Relaxed structures: I4/mmm In(110) on F-43m BAs(100)

4 cells of In(110) on 4 of BAs(100), with [1-1-1] along [011]; the film is strained by +2.2% and +1.3% in the plane and −3.0% along its normal. The learned potential PET-MAD placed the film on the substrate, for up to three pairs of terminations. DFT then relaxed up to 6 Å on each side of the interface, with the rest of the substrate held and the rest of the film rigid, and the same atoms of each slab alone.

The interface (As40B40In20), relaxed in r2SCAN+rVV10:
100
Lattice="6.7606 0 0 0 6.7606 0 0 0 50.4" pbc="T T F"
As 3.379 2.132 7.681
As 3.378 4.646 7.682
B 2.387 1.756 9.419
B 4.371 1.759 9.422
B 2.39 5.006 9.425
B 4.367 5.01 9.427
As 1.796 0.002 10.302
As 4.967 0.004 10.3
As 1.741 3.38 10.437
As 5.02 3.385 10.436
B 0 0.001 11.445
B 0 3.382 11.557
B 3.382 0.001 11.677
B 3.381 3.38 11.739
As 0.001 1.676 12.742
As 0.001 5.089 12.742
As 3.381 1.679 12.847
As 3.381 5.082 12.847
B 1.69 1.69 13.985
B 5.07 1.69 13.985
B 1.69 5.07 13.985
B 5.07 5.07 13.985
As 1.69 0 15.18
As 5.07 0 15.18
As 1.69 3.38 15.18
As 5.07 3.38 15.18
B 0 0 16.376
B 3.38 0 16.376
B 0 3.38 16.376
B 3.38 3.38 16.376
As 0 1.69 17.571
As 3.38 1.69 17.571
As 0 5.07 17.571
As 3.38 5.07 17.571
B 1.69 1.69 18.766
B 5.07 1.69 18.766
B 1.69 5.07 18.766
B 5.07 5.07 18.766
As 1.69 0 19.961
As 5.07 0 19.961
As 1.69 3.38 19.961
As 5.07 3.38 19.961
B 0 0 21.156
B 3.38 0 21.156
B 0 3.38 21.156
B 3.38 3.38 21.156
As 0 1.69 22.351
As 3.38 1.69 22.351
As 0 5.07 22.351
As 3.38 5.07 22.351
B 1.69 1.69 23.546
B 5.07 1.69 23.546
B 1.69 5.07 23.546
B 5.07 5.07 23.546
As 1.69 0 24.741
As 5.07 0 24.741
As 1.69 3.38 24.741
As 5.07 3.38 24.741
B 0 0 25.936
B 3.38 0 25.936
B 0 3.38 25.936
B 3.38 3.38 25.936
As 3.389 1.688 27.124
As 6.752 1.69 27.134
As 3.389 5.072 27.124
As 6.752 5.071 27.134
B 1.696 1.687 28.288
B 5.065 1.688 28.343
B 1.696 5.074 28.288
B 5.065 5.073 28.343
As 1.696 0 29.486
As 1.698 3.381 29.472
As 5.065 0 29.576
As 5.059 3.381 29.562
B 0.023 3.381 30.606
B 0.026 6.76 30.643
B 3.351 0 30.749
B 3.352 3.381 30.748
As 3.145 1.69 31.938
As 3.145 5.071 31.938
In 0.416 1.714 32.258
In 0.417 5.047 32.259
In 4.842 1.664 34.014
In 4.842 5.098 34.014
In 0.621 3.381 35.157
In 2.929 0.002 35.755
In 6.694 0.001 35.961
In 3.721 3.382 36.186
In 2.128 1.691 38.308
In 5.508 1.691 38.308
In 2.128 5.071 38.308
In 5.508 5.071 38.308
In 0.438 3.373 40.575
In 3.819 3.373 40.575
In 0.438 6.753 40.575
In 3.819 6.753 40.575
In 2.129 1.688 42.864
In 5.509 1.688 42.864
In 2.129 5.068 42.864
In 5.509 5.068 42.864

The strained slab of I4/mmm In(110) alone (In20), relaxed in r2SCAN+rVV10:
20
Lattice="6.7606 0 0 0 6.7606 0 0 0 22.4" pbc="T T F"
In 2.078 1.692 6.484
In 5.453 1.696 6.481
In 2.089 5.074 6.485
In 5.466 5.074 6.48
In 0.387 0.008 8.82
In 3.771 0.001 8.822
In 0.387 3.387 8.819
In 3.768 3.382 8.823
In 2.081 1.7 11.201
In 5.462 1.7 11.201
In 2.081 5.08 11.201
In 5.462 5.08 11.201
In 0.392 0.002 13.468
In 3.772 0.002 13.468
In 0.392 3.383 13.468
In 3.772 3.383 13.468
In 2.082 1.697 15.756
In 5.462 1.697 15.756
In 2.082 5.078 15.756
In 5.462 5.078 15.756

The interface (As40B40In20), relaxed in r2SCAN+rVV10:
100
Lattice="6.7606 0 0 0 6.7606 0 0 0 48" pbc="T T F"
B 3.373 3.38 6.837
B 3.384 0 7.065
As 0.004 2.063 7.736
As 0.002 4.701 7.738
As 3.384 1.738 7.918
As 3.382 5.024 7.918
B 1.58 1.749 9.071
B 5.19 1.747 9.073
B 1.578 5.013 9.073
B 5.188 5.011 9.075
As 1.65 0.001 10.204
As 5.112 0 10.205
As 1.713 3.381 10.312
As 5.05 3.379 10.313
B 0 0 11.443
B 3.38 0 11.396
B 0.001 3.38 11.468
B 3.381 3.38 11.49
As 0 1.69 12.639
As 3.38 1.69 12.639
As 0 5.07 12.639
As 3.38 5.07 12.639
B 1.69 1.69 13.835
B 5.07 1.69 13.835
B 1.69 5.07 13.835
B 5.07 5.07 13.835
As 1.69 0 15.03
As 5.07 0 15.03
As 1.69 3.38 15.03
As 5.07 3.38 15.03
B 0 0 16.225
B 3.38 0 16.225
B 0 3.38 16.225
B 3.38 3.38 16.225
As 0 1.69 17.42
As 3.38 1.69 17.42
As 0 5.07 17.42
As 3.38 5.07 17.42
B 1.69 1.69 18.615
B 5.07 1.69 18.615
B 1.69 5.07 18.615
B 5.07 5.07 18.615
As 1.69 0 19.81
As 5.07 0 19.81
As 1.69 3.38 19.81
As 5.07 3.38 19.81
B 0 0 21.005
B 3.38 0 21.005
B 0 3.38 21.005
B 3.38 3.38 21.005
As 0 1.69 22.201
As 3.38 1.69 22.201
As 0 5.07 22.201
As 3.38 5.07 22.201
B 1.69 1.69 23.396
B 5.07 1.69 23.396
B 1.69 5.07 23.396
B 5.07 5.07 23.396
As 1.69 0 24.591
As 5.07 0 24.591
As 1.69 3.38 24.591
As 5.07 3.38 24.591
B 0 0.02 25.787
B 3.38 0.004 25.777
B 0 3.361 25.786
B 3.381 3.377 25.777
As 3.379 5.071 26.948
As 6.76 5.07 26.912
As 3.384 1.691 26.982
As 0.002 1.691 27.056
B 1.643 5.069 28.095
B 5.114 5.072 28.094
B 1.747 1.691 28.261
B 5.02 1.691 28.267
As 1.77 3.457 29.371
As 5.003 3.463 29.37
As 1.766 6.685 29.365
As 5.002 6.681 29.371
B 3.383 4.205 30.43
B 3.381 5.945 30.424
In 0.008 3.43 31.424
In 0.008 6.707 31.416
In 3.328 0.07 32.591
In 3.405 3.346 32.605
In 5.729 1.667 33.694
In 1.04 5.068 33.888
In 1.785 1.744 34.622
In 4.82 5.128 34.667
In 3.206 0.061 36.779
In 6.586 0.061 36.779
In 3.206 3.441 36.779
In 6.586 3.441 36.779
In 1.516 1.744 39.046
In 4.896 1.744 39.046
In 1.516 5.124 39.046
In 4.896 5.124 39.046
In 3.207 0.058 41.334
In 6.587 0.058 41.334
In 3.207 3.438 41.334
In 6.587 3.438 41.334
